Relaxed structures from a DFT study of the MnP-type NiSi(010) / CsCl-type RhAl(110) junction

They can include metastable forms and reference structures, such as a clean host or a free molecule. Learned potentials proposed many of the starting structures, and made any amorphous part.

The stack (44 Al, 56 Ni, 44 Rh and 56 Si atoms), relaxed in r2SCAN under constraints:
200
Lattice="10.0503 0 0 -5.2496 11.2853 0 0 0 34" pbc="T T F"
Si 0.909 1.287 6.5
Si 5.934 1.287 6.5
Ni 2.536 2.835 6.5
Ni 7.561 2.835 6.5
Ni 0.007 3.505 6.5
Ni 5.032 3.505 6.5
Si -1.67 5.048 6.5
Si 3.355 5.048 6.5
Si 0.797 6.93 6.5
Si 5.822 6.93 6.5
Ni -2.601 8.477 6.5
Ni 2.424 8.477 6.5
Ni -0.105 9.148 6.5
Ni 4.92 9.148 6.5
Si -1.782 10.691 6.5
Si 3.243 10.691 6.5
Ni 0 0.006 8.18
Ni 5.025 0.006 8.18
Ni 2.496 0.676 8.18
Ni 7.521 0.676 8.18
Si -0.902 2.224 8.18
Si 4.123 2.224 8.18
Si 1.565 4.106 8.18
Si 6.59 4.106 8.18
Ni -0.112 5.649 8.18
Ni 4.913 5.649 8.18
Ni -2.641 6.319 8.18
Ni 2.384 6.319 8.18
Si -1.014 7.866 8.18
Si 4.011 7.866 8.18
Si -3.572 9.748 8.18
Si 1.453 9.748 8.18
Si 0.909 1.287 9.859
Si 5.934 1.287 9.859
Ni 2.536 2.835 9.859
Ni 7.561 2.835 9.859
Ni 0.007 3.505 9.859
Ni 5.032 3.505 9.859
Si -1.67 5.048 9.859
Si 3.355 5.048 9.859
Si 0.797 6.93 9.859
Si 5.822 6.93 9.859
Ni -2.601 8.477 9.859
Ni 2.424 8.477 9.859
Ni -0.105 9.148 9.859
Ni 4.92 9.148 9.859
Si -1.782 10.691 9.859
Si 3.243 10.691 9.859
Ni 2.489 0.665 11.549
Ni 7.512 0.664 11.542
Si -0.896 2.201 11.53
Si 4.123 2.206 11.531
Si 1.562 4.112 11.527
Si 6.588 4.11 11.529
Ni -0.115 5.655 11.534
Ni 4.916 5.66 11.535
Ni -2.64 6.329 11.519
Ni 2.382 6.329 11.528
Si -1.019 7.89 11.547
Si 4.018 7.876 11.542
Si -3.559 9.743 11.548
Si 1.44 9.746 11.546
Ni -0.236 11.282 11.534
Ni 4.797 11.282 11.537
Si 0.913 1.247 13.236
Si 5.917 1.246 13.23
Ni 2.532 2.827 13.184
Ni 7.558 2.815 13.178
Ni 0.009 3.478 13.199
Ni 5.034 3.496 13.193
Si -1.677 5.04 13.183
Si 3.361 5.046 13.182
Si 0.774 6.97 13.188
Si 5.843 6.972 13.197
Ni -2.579 8.492 13.245
Ni 2.426 8.486 13.206
Ni 4.936 9.165 13.215
Si 3.231 10.675 13.228
Ni -0.116 9.149 13.259
Si -1.792 10.699 13.255
Si 4.107 2.181 14.833
Si 1.607 4.15 14.836
Si 6.625 4.153 14.818
Ni -0.11 5.637 14.804
Ni 4.933 5.702 14.828
Ni 2.394 6.36 14.813
Ni 2.464 0.644 14.941
Ni 7.48 0.624 14.885
Si -0.899 2.14 14.853
Ni -2.598 6.329 14.907
Si 3.994 7.949 14.93
Ni 4.784 11.247 14.923
Si -0.999 7.887 15.011
Si 1.401 9.702 14.961
Si -3.537 9.75 14.975
Ni -0.272 11.277 14.973
Ni 7.568 2.777 16.325
Ni 5.052 3.599 16.294
Ni 2.558 2.852 16.384
Ni 0.064 3.482 16.364
Si 5.846 7.037 16.401
Si -1.631 4.934 16.527
Si 3.384 5.094 16.484
Si 0.861 6.701 16.537
Si 0.846 1.276 16.622
Si 5.787 1.384 16.57
Ni 2.39 8.396 16.581
Ni 4.931 9.215 16.613
Si 3.092 10.67 16.619
Ni -2.556 8.565 16.656
Ni -0.07 9.078 16.654
Si -1.681 10.793 16.839
Rh 2.423 1.076 18.431
Rh 0.216 5.303 18.416
Rh 9.652 0.08 18.479
Al 5.327 5.038 18.489
Rh 2.981 6.356 18.499
Rh 1.629 10.234 18.528
Al 7.327 1.416 18.582
Rh 4.983 2.486 18.58
Al -0.112 2.65 18.587
Al 2.61 3.773 18.574
Rh 7.677 3.978 18.614
Al -1.952 6.623 18.557
Rh 5.773 7.548 18.629
Al -3.477 9.952 18.573
Al 0.771 7.871 18.678
Al 3.637 8.848 18.67
Al 0.841 0.72 20.615
Al 3.563 1.912 20.6
Rh 1.267 3.233 20.619
Al 6.282 3.231 20.625
Al -0.998 4.533 20.639
Rh 3.992 4.471 20.638
Al 1.714 5.747 20.591
Al -0.035 9.583 20.57
Rh 5.845 0.715 20.677
Rh 8.613 1.986 20.66
Rh 6.759 5.76 20.677
Rh -0.513 7.037 20.684
Al 4.458 6.961 20.666
Al -2.735 8.263 20.661
Rh 2.24 8.258 20.714
Rh 5.052 9.491 20.702
Rh -2.249 10.721 20.736
Al 2.838 10.772 20.651
Al 4.413 0.104 22.746
Al 7.161 1.346 22.743
Rh 4.906 2.617 22.749
Rh 7.671 3.857 22.745
Rh 9.44 0.111 22.755
Rh 2.145 1.389 22.763
Al -0.111 2.611 22.767
Al 2.647 3.864 22.752
Rh 0.387 5.105 22.754
Al 5.403 5.116 22.752
Al -1.886 6.368 22.763
Rh 3.133 6.36 22.759
Al 0.879 7.626 22.776
Rh 5.906 7.619 22.774
Rh -1.358 8.873 22.776
Al 3.663 8.883 22.775
Al -3.608 10.142 22.771
Rh 1.413 10.129 22.771
Al 0.754 0.729 24.854
Rh 5.779 0.729 24.854
Al 3.521 1.983 24.854
Rh 8.546 1.983 24.854
Rh 1.262 3.237 24.854
Al 6.287 3.237 24.854
Al -0.996 4.491 24.854
Rh 4.029 4.491 24.854
Al 1.771 5.745 24.854
Rh 6.796 5.745 24.854
Rh -0.488 6.999 24.854
Al 4.537 6.999 24.854
Al -2.746 8.253 24.854
Rh 2.279 8.253 24.854
Al 0.021 9.507 24.854
Rh 5.046 9.507 24.854
Rh -2.238 10.761 24.854
Al 2.788 10.761 24.854
Al 4.396 0.102 26.953
Rh 9.421 0.102 26.953
Rh 2.137 1.356 26.953
Al 7.162 1.356 26.953
Al -0.121 2.61 26.953
Rh 4.904 2.61 26.953
Al 2.646 3.864 26.953
Rh 7.671 3.864 26.953
Rh 0.387 5.118 26.953
Al 5.412 5.118 26.953
Al -1.871 6.372 26.953
Rh 3.154 6.372 26.953
Al 0.896 7.626 26.953
Rh 5.921 7.626 26.953
Rh -1.363 8.88 26.953
Al 3.663 8.88 26.953
Al -3.621 10.134 26.953
Rh 1.404 10.134 26.953

The stack (45 Al, 55 Ni, 45 Rh and 55 Si atoms), relaxed in r2SCAN under constraints:
200
Lattice="10.0503 0 0 -5.2496 11.2853 0 0 0 34" pbc="T T F"
Si 0.909 1.287 6.5
Si 5.934 1.287 6.5
Ni 2.536 2.835 6.5
Ni 7.561 2.835 6.5
Ni 0.007 3.505 6.5
Ni 5.032 3.505 6.5
Si -1.67 5.048 6.5
Si 3.355 5.048 6.5
Si 0.797 6.93 6.5
Si 5.822 6.93 6.5
Ni -2.601 8.477 6.5
Ni 2.424 8.477 6.5
Ni -0.105 9.148 6.5
Ni 4.92 9.148 6.5
Si -1.782 10.691 6.5
Si 3.243 10.691 6.5
Ni 0 0.006 8.18
Ni 5.025 0.006 8.18
Ni 2.496 0.676 8.18
Ni 7.521 0.676 8.18
Si -0.902 2.224 8.18
Si 4.123 2.224 8.18
Si 1.565 4.106 8.18
Si 6.59 4.106 8.18
Ni -0.112 5.649 8.18
Ni 4.913 5.649 8.18
Ni -2.641 6.319 8.18
Ni 2.384 6.319 8.18
Si -1.014 7.866 8.18
Si 4.011 7.866 8.18
Si -3.572 9.748 8.18
Si 1.453 9.748 8.18
Si 0.909 1.287 9.859
Si 5.934 1.287 9.859
Ni 2.536 2.835 9.859
Ni 7.561 2.835 9.859
Ni 0.007 3.505 9.859
Ni 5.032 3.505 9.859
Si -1.67 5.048 9.859
Si 3.355 5.048 9.859
Si 0.797 6.93 9.859
Si 5.822 6.93 9.859
Ni -2.601 8.477 9.859
Ni 2.424 8.477 9.859
Ni -0.105 9.148 9.859
Ni 4.92 9.148 9.859
Si -1.782 10.691 9.859
Si 3.243 10.691 9.859
Ni 5.012 0.008 11.524
Ni 2.493 0.671 11.544
Ni 7.512 0.672 11.537
Si -0.898 2.207 11.531
Si 4.122 2.221 11.543
Si 1.559 4.115 11.531
Si 6.585 4.098 11.548
Ni -0.117 5.651 11.539
Ni 4.918 5.655 11.538
Ni -2.644 6.313 11.526
Ni 2.382 6.328 11.533
Si -1.023 7.859 11.524
Si 4.027 7.869 11.537
Si -3.556 9.744 11.547
Si 1.458 9.763 11.523
Ni -5.249 11.281 11.524
Si 0.912 1.251 13.219
Si 5.915 1.258 13.228
Ni 7.562 2.813 13.2
Ni 2.519 2.859 13.192
Ni 0.015 3.459 13.205
Ni 5.026 3.497 13.227
Si -1.642 5.04 13.208
Si 3.359 5.055 13.194
Si 0.778 6.954 13.222
Si 5.834 6.974 13.201
Ni -2.573 8.485 13.229
Ni 2.433 8.48 13.172
Ni -0.112 9.163 13.157
Ni 4.943 9.159 13.22
Si 3.256 10.685 13.207
Si -1.789 10.702 13.262
Si 4.066 2.146 14.843
Si 6.63 4.171 14.837
Ni -0.132 5.662 14.85
Ni 4.924 5.715 14.835
Ni 2.395 6.368 14.774
Si 1.441 9.716 14.836
Ni 7.503 0.627 14.877
Ni 2.405 0.662 14.862
Si -0.875 2.124 14.869
Si 1.587 4.199 14.88
Ni -2.595 6.324 14.892
Si -0.921 7.842 14.903
Ni -0.238 11.246 14.922
Ni 4.782 11.231 14.92
Si 3.953 7.965 14.96
Si -3.513 9.764 14.956
Ni 7.576 2.78 16.329
Ni 5.017 3.632 16.282
Ni 2.548 2.856 16.4
Ni 0.061 3.457 16.373
Si 5.853 7.039 16.386
Si 5.772 1.443 16.472
Si -1.577 4.946 16.543
Si 3.323 5.152 16.494
Ni -2.49 8.464 16.469
Si 0.901 1.244 16.612
Ni 2.272 8.46 16.573
Ni 4.95 9.236 16.611
Si -0.151 9.396 16.628
Si 3.069 10.647 16.617
Al -3.454 10.067 18.427
Rh 9.579 0.02 18.509
Al 4.44 0.096 18.534
Al 5.379 5.077 18.476
Al 0.906 7.586 18.512
Rh 2.193 1.274 18.641
Al 7.327 1.374 18.555
Rh 4.986 2.499 18.581
Al -0.105 2.599 18.61
Al 2.61 3.815 18.6
Rh 7.677 3.935 18.625
Rh 0.253 5.124 18.559
Rh 3.068 6.347 18.551
Al -1.893 6.506 18.59
Rh 5.86 7.586 18.612
Al 3.663 8.803 18.643
Rh 1.549 10.163 18.575
Rh -1.186 8.948 18.694
Al 6.313 3.227 20.647
Al 1.764 5.723 20.629
Al 0.825 0.702 20.683
Rh 5.856 0.709 20.693
Al 3.58 1.966 20.67
Rh 8.606 1.96 20.683
Rh 1.291 3.229 20.703
Al -0.965 4.504 20.659
Rh 4.051 4.472 20.659
Rh 6.807 5.753 20.697
Rh -0.452 7.006 20.718
Al 4.537 6.964 20.673
Rh 2.309 8.23 20.725
Al -2.714 8.255 20.689
Al 0.105 9.515 20.723
Rh 5.102 9.488 20.709
Rh -2.185 10.746 20.733
Al 2.867 10.745 20.674
Al 4.446 0.093 22.789
Rh 9.471 0.097 22.788
Al 7.208 1.346 22.789
Rh 2.187 1.354 22.793
Al -0.079 2.602 22.795
Rh 4.949 2.603 22.776
Rh 7.707 3.849 22.771
Al 2.686 3.857 22.784
Rh 0.421 5.107 22.785
Al 5.447 5.107 22.782
Rh 3.189 6.349 22.784
Al -1.838 6.36 22.785
Al 0.934 7.61 22.804
Rh 5.957 7.61 22.796
Rh -1.319 8.868 22.805
Al 3.713 8.867 22.791
Al -3.574 10.123 22.797
Rh 1.461 10.127 22.798
Al 0.798 0.719 24.883
Rh 5.823 0.719 24.883
Al 3.565 1.973 24.883
Rh 8.59 1.973 24.883
Rh 1.307 3.227 24.883
Al 6.332 3.227 24.883
Al -0.952 4.481 24.883
Rh 4.074 4.481 24.883
Al 1.815 5.735 24.883
Rh 6.84 5.735 24.883
Rh -0.443 6.989 24.883
Al 4.582 6.989 24.883
Al -2.702 8.243 24.883
Rh 2.324 8.243 24.883
Al 0.065 9.497 24.883
Rh 5.09 9.497 24.883
Rh -2.193 10.751 24.883
Al 2.832 10.751 24.883
Al 4.44 0.092 26.983
Rh 9.465 0.092 26.983
Rh 2.182 1.346 26.983
Al 7.207 1.346 26.983
Al -0.077 2.6 26.983
Rh 4.948 2.6 26.983
Al 2.69 3.854 26.983
Rh 7.715 3.854 26.983
Rh 0.432 5.108 26.983
Al 5.457 5.108 26.983
Al -1.827 6.362 26.983
Rh 3.199 6.362 26.983
Al 0.94 7.616 26.983
Rh 5.965 7.616 26.983
Rh -1.318 8.87 26.983
Al 3.707 8.87 26.983
Al -3.576 10.124 26.983
Rh 1.449 10.124 26.983

One of the parted halves (56 Ni and 56 Si atoms), relaxed in r2SCAN with the first 48 atoms held:
112
Lattice="10.0503 0 0 -5.2496 11.2853 0 0 0 34" pbc="T T F"
Si 0.909 1.287 6.5
Si 5.934 1.287 6.5
Ni 2.536 2.835 6.5
Ni 7.561 2.835 6.5
Ni 0.007 3.505 6.5
Ni 5.032 3.505 6.5
Si -1.67 5.048 6.5
Si 3.355 5.048 6.5
Si 0.797 6.93 6.5
Si 5.822 6.93 6.5
Ni -2.601 8.477 6.5
Ni 2.424 8.477 6.5
Ni -0.105 9.148 6.5
Ni 4.92 9.148 6.5
Si -1.782 10.691 6.5
Si 3.243 10.691 6.5
Ni 0 0.006 8.18
Ni 5.025 0.006 8.18
Ni 2.496 0.676 8.18
Ni 7.521 0.676 8.18
Si -0.902 2.224 8.18
Si 4.123 2.224 8.18
Si 1.565 4.106 8.18
Si 6.59 4.106 8.18
Ni -0.112 5.649 8.18
Ni 4.913 5.649 8.18
Ni -2.641 6.319 8.18
Ni 2.384 6.319 8.18
Si -1.014 7.866 8.18
Si 4.011 7.866 8.18
Si -3.572 9.748 8.18
Si 1.453 9.748 8.18
Si 0.909 1.287 9.859
Si 5.934 1.287 9.859
Ni 2.536 2.835 9.859
Ni 7.561 2.835 9.859
Ni 0.007 3.505 9.859
Ni 5.032 3.505 9.859
Si -1.67 5.048 9.859
Si 3.355 5.048 9.859
Si 0.797 6.93 9.859
Si 5.822 6.93 9.859
Ni -2.601 8.477 9.859
Ni 2.424 8.477 9.859
Ni -0.105 9.148 9.859
Ni 4.92 9.148 9.859
Si -1.782 10.691 9.859
Si 3.243 10.691 9.859
Ni 5.016 0.009 11.539
Ni 10.042 0.009 11.539
Ni 2.487 0.672 11.538
Ni 7.512 0.673 11.537
Si -0.899 2.21 11.523
Si 4.126 2.21 11.523
Si 1.567 4.116 11.524
Si 6.593 4.117 11.524
Ni -0.121 5.651 11.539
Ni 4.904 5.652 11.539
Ni -2.65 6.315 11.538
Ni 2.375 6.315 11.538
Si -1.012 7.853 11.523
Si 4.014 7.852 11.523
Si -3.57 9.759 11.524
Si 1.455 9.76 11.523
Si 0.907 1.294 13.222
Si 5.933 1.295 13.221
Ni 2.538 2.832 13.175
Ni 7.563 2.833 13.176
Ni 0.007 3.504 13.178
Ni 5.032 3.505 13.177
Si -1.674 5.041 13.226
Si 3.351 5.041 13.225
Si 0.795 6.937 13.221
Si 5.821 6.937 13.221
Ni -2.599 8.476 13.178
Ni 2.426 8.475 13.174
Ni -0.105 9.147 13.177
Ni 4.92 9.148 13.178
Si -1.787 10.684 13.226
Si 3.239 10.684 13.226
Ni 0.001 0.016 14.883
Ni 5.028 0.016 14.878
Ni 2.496 0.659 14.895
Ni 7.519 0.657 14.896
Si -0.916 2.216 14.877
Si 4.111 2.217 14.876
Si 1.551 4.107 14.876
Si 6.574 4.107 14.876
Ni -0.11 5.659 14.881
Ni 4.915 5.659 14.88
Ni -2.642 6.301 14.895
Ni 2.383 6.3 14.893
Si -1.026 7.859 14.876
Si 3.997 7.859 14.874
Si 1.438 9.748 14.874
Si -3.587 9.751 14.877
Ni 2.558 2.838 16.402
Ni 7.58 2.836 16.402
Ni 0.035 3.491 16.42
Ni 5.06 3.49 16.421
Ni -2.58 8.48 16.401
Ni 2.445 8.477 16.402
Ni -0.075 9.132 16.421
Ni 4.947 9.133 16.42
Si 0.87 1.372 16.517
Si 5.889 1.369 16.52
Si -1.681 4.954 16.508
Si 3.345 4.958 16.509
Si 0.757 7.011 16.52
Si 5.78 7.015 16.517
Si -1.789 10.6 16.508
Si 3.231 10.596 16.509

One of the parted halves (45 Al and 45 Rh atoms), relaxed in r2SCAN with the first 36 atoms held:
90
Lattice="10.0503 0 0 -5.2496 11.2853 0 0 0 34" pbc="T T F"
Rh 0.985 0.758 24.948
Al 6.01 0.758 24.948
Rh 3.752 2.011 24.948
Al 8.777 2.011 24.948
Al 1.493 3.265 24.948
Rh 6.518 3.265 24.948
Rh -0.765 4.519 24.948
Al 4.26 4.519 24.948
Rh 2.002 5.773 24.948
Al 7.027 5.773 24.948
Al -0.257 7.027 24.948
Rh 4.769 7.027 24.948
Rh -2.515 8.281 24.948
Al 2.51 8.281 24.948
Rh 0.252 9.535 24.948
Al 5.277 9.535 24.948
Al -2.006 10.789 24.948
Rh 3.019 10.789 24.948
Rh 4.627 0.131 27.048
Al 9.652 0.131 27.048
Al 2.368 1.384 27.048
Rh 7.393 1.384 27.048
Rh 0.11 2.638 27.048
Al 5.135 2.638 27.048
Rh 2.877 3.892 27.048
Al 7.902 3.892 27.048
Al 0.618 5.146 27.048
Rh 5.644 5.146 27.048
Rh -1.64 6.4 27.048
Al 3.385 6.4 27.048
Rh 1.127 7.654 27.048
Al 6.152 7.654 27.048
Al -1.131 8.908 27.048
Rh 3.894 8.908 27.048
Rh -3.39 10.162 27.048
Al 1.635 10.162 27.048
Al 9.651 0.131 18.572
Al 2.368 1.385 18.573
Al 5.134 2.639 18.572
Al 7.901 3.893 18.573
Al 0.618 5.147 18.572
Al 3.384 6.401 18.573
Al 6.151 7.655 18.573
Al -1.132 8.909 18.572
Al 1.635 10.162 18.573
Rh 4.626 0.131 18.731
Rh 7.393 1.385 18.731
Rh 0.109 2.639 18.731
Rh 2.876 3.893 18.731
Rh 5.643 5.147 18.731
Rh -1.641 6.401 18.731
Rh 1.126 7.655 18.731
Rh 3.893 8.909 18.731
Rh -3.391 10.162 18.731
Al 6.01 0.758 20.718
Al 8.776 2.012 20.718
Al 1.493 3.266 20.718
Al 4.259 4.52 20.718
Al 7.026 5.774 20.718
Al -0.257 7.028 20.718
Al 2.509 8.282 20.718
Al 5.277 9.535 20.718
Al -2.007 10.79 20.718
Rh 0.984 0.758 20.789
Rh 3.751 2.012 20.789
Rh 6.517 3.266 20.789
Rh -0.765 4.52 20.789
Rh 2.001 5.774 20.789
Rh 4.768 7.028 20.789
Rh -2.515 8.282 20.789
Rh 0.25 9.535 20.789
Rh 3.019 10.79 20.789
Al 9.651 0.131 22.849
Al 2.368 1.385 22.849
Al 5.135 2.639 22.849
Al 7.901 3.893 22.848
Al 0.618 5.146 22.849
Al 3.385 6.401 22.849
Al 6.152 7.654 22.849
Al -1.132 8.909 22.849
Al 1.635 10.162 22.848
Rh 4.626 0.131 22.858
Rh 7.393 1.385 22.858
Rh 0.109 2.638 22.858
Rh 2.877 3.893 22.858
Rh 5.643 5.146 22.858
Rh -1.64 6.401 22.858
Rh 1.126 7.654 22.858
Rh 3.894 8.909 22.858
Rh -3.39 10.162 22.858
